Relaxed structures: ScSiSe3

Biaxial strain was applied to ScSiSe3 in the (0001) plane. Positive strain is tensile. Indices refer to the conventional cell of the ordered crystal (R-3). The atoms and the rest of the lattice relaxed, so that the only stress is the imposed one.

ScSiSe3 (R-3), relaxed in HSE06+D3 (VASP):
{"group": "R-3", "cell": {"a": 6.473, "c": 20.565}, "sites": [["Sc", "6c", 0, 0, 0.1665], ["Se", "18f", 0.0002, 0.6603, 0.4165], ["Si", "6c", 0, 0, 0.4455]]}

ScSiSe3 (R-3), relaxed in rev-vdW-DF2 (Quantum ESPRESSO):
{"group": "R-3", "cell": {"a": 6.501, "c": 19.889}, "sites": [["Sc", "6c", 0, 0, 0.1664], ["Se", "18f", 0.0004, 0.3433, 0.4132], ["Si", "6c", 0, 0, 0.4432]]}

ScSiSe3 (R-3), +1.5% biaxial strain in the (0001) plane, relaxed in HSE06+D3 (VASP):
{"group": "R-3", "cell": {"a": 6.57, "c": 20.394}, "sites": [["Sc", "6c", 0, 0, 0.1665], ["Se", "18f", 0.0002, 0.3374, 0.417], ["Si", "6c", 0, 0, 0.4451]]}

ScSiSe3 (R-3), +1.5% biaxial strain in the (0001) plane, relaxed in rev-vdW-DF2 (Quantum ESPRESSO):
{"group": "R-3", "cell": {"a": 6.599, "c": 19.702}, "sites": [["Sc", "6c", 0, 0, 0.1664], ["Se", "18f", 0.0004, 0.6596, 0.4138], ["Si", "6c", 0, 0, 0.4427]]}

ScSiSe3 (R-3), +1.5% biaxial strain in the (0001) plane, relaxed in r2SCAN+D3(BJ) (VASP):
{"group": "R-3", "cell": {"a": 6.582, "c": 19.744}, "sites": [["Sc", "6c", 0, 0, 0.1664], ["Se", "18f", 0.0004, 0.3376, 0.4145], ["Si", "6c", 0, 0, 0.4432]]}

ScSiSe3 (R-3), +3% biaxial strain in the (0001) plane, relaxed in HSE06+D3 (VASP):
{"group": "R-3", "cell": {"a": 6.667, "c": 20.222}, "sites": [["Sc", "6c", 0, 0, 0.1665], ["Se", "18f", 0.0003, 0.6654, 0.4175], ["Si", "6c", 0, 0, 0.4447]]}

ScSiSe3 (R-3), +3% biaxial strain in the (0001) plane, relaxed in rev-vdW-DF2 (Quantum ESPRESSO):
{"group": "R-3", "cell": {"a": 6.696, "c": 19.513}, "sites": [["Sc", "6c", 0, 0, 0.1664], ["Se", "18f", 0.0004, 0.3384, 0.4143], ["Si", "6c", 0, 0, 0.4421]]}

ScSiSe3 (R-3), +3% biaxial strain in the (0001) plane, relaxed in r2SCAN+D3(BJ) (VASP):
{"group": "R-3", "cell": {"a": 6.679, "c": 19.567}, "sites": [["Sc", "6c", 0, 0, 0.1663], ["Se", "18f", 0.0005, 0.6653, 0.415], ["Si", "6c", 0, 0, 0.4427]]}

ScSiSe3 (R-3), +4.5% biaxial strain in the (0001) plane, relaxed in HSE06+D3 (VASP):
{"group": "R-3", "cell": {"a": 6.764, "c": 20.05}, "sites": [["Sc", "6c", 0, 0, 0.1664], ["Se", "18f", 0.0004, 0.6678, 0.418], ["Si", "6c", 0, 0, 0.4443]]}

ScSiSe3 (R-3), +4.5% biaxial strain in the (0001) plane, relaxed in rev-vdW-DF2 (Quantum ESPRESSO):
{"group": "R-3", "cell": {"a": 6.794, "c": 19.325}, "sites": [["Sc", "6c", 0, 0, 0.1663], ["Se", "18f", 0.0004, 0.6644, 0.4147], ["Si", "6c", 0, 0, 0.4416]]}

ScSiSe3 (R-3), +4.5% biaxial strain in the (0001) plane, relaxed in r2SCAN+D3(BJ) (VASP):
{"group": "R-3", "cell": {"a": 6.777, "c": 19.385}, "sites": [["Sc", "6c", 0, 0, 0.1663], ["Se", "18f", 0.0005, 0.3343, 0.0821], ["Si", "6c", 0, 0, 0.4422]]}

ScSiSe3 (R-3), +4.5% biaxial strain in the (0001) plane, other dimensions held, relaxed in HSE06+D3 (VASP):
{"group": "R-3", "cell": {"a": 6.764, "c": 20.565}, "sites": [["Sc", "6c", 0, 0, 0.1664], ["Se", "18f", 0.0004, 0.6679, 0.4198], ["Si", "6c", 0, 0, 0.4456]]}

ScSiSe3 (R-3), +4.5% biaxial strain in the (0001) plane, other dimensions held, relaxed in rev-vdW-DF2 (Quantum ESPRESSO):
{"group": "R-3", "cell": {"a": 6.794, "c": 19.887}, "sites": [["Sc", "6c", 0, 0, 0.1664], ["Se", "18f", 0.0005, 0.6645, 0.4167], ["Si", "6c", 0, 0, 0.4432]]}

ScSiSe3 (R-3), +4.5% biaxial strain in the (0001) plane, other dimensions held, relaxed in r2SCAN+D3(BJ) (VASP):
{"group": "R-3", "cell": {"a": 6.777, "c": 19.923}, "sites": [["Sc", "6c", 0, 0, 0.1664], ["Se", "18f", 0.0005, 0.3327, 0.4173], ["Si", "6c", 0, 0, 0.4437]]}
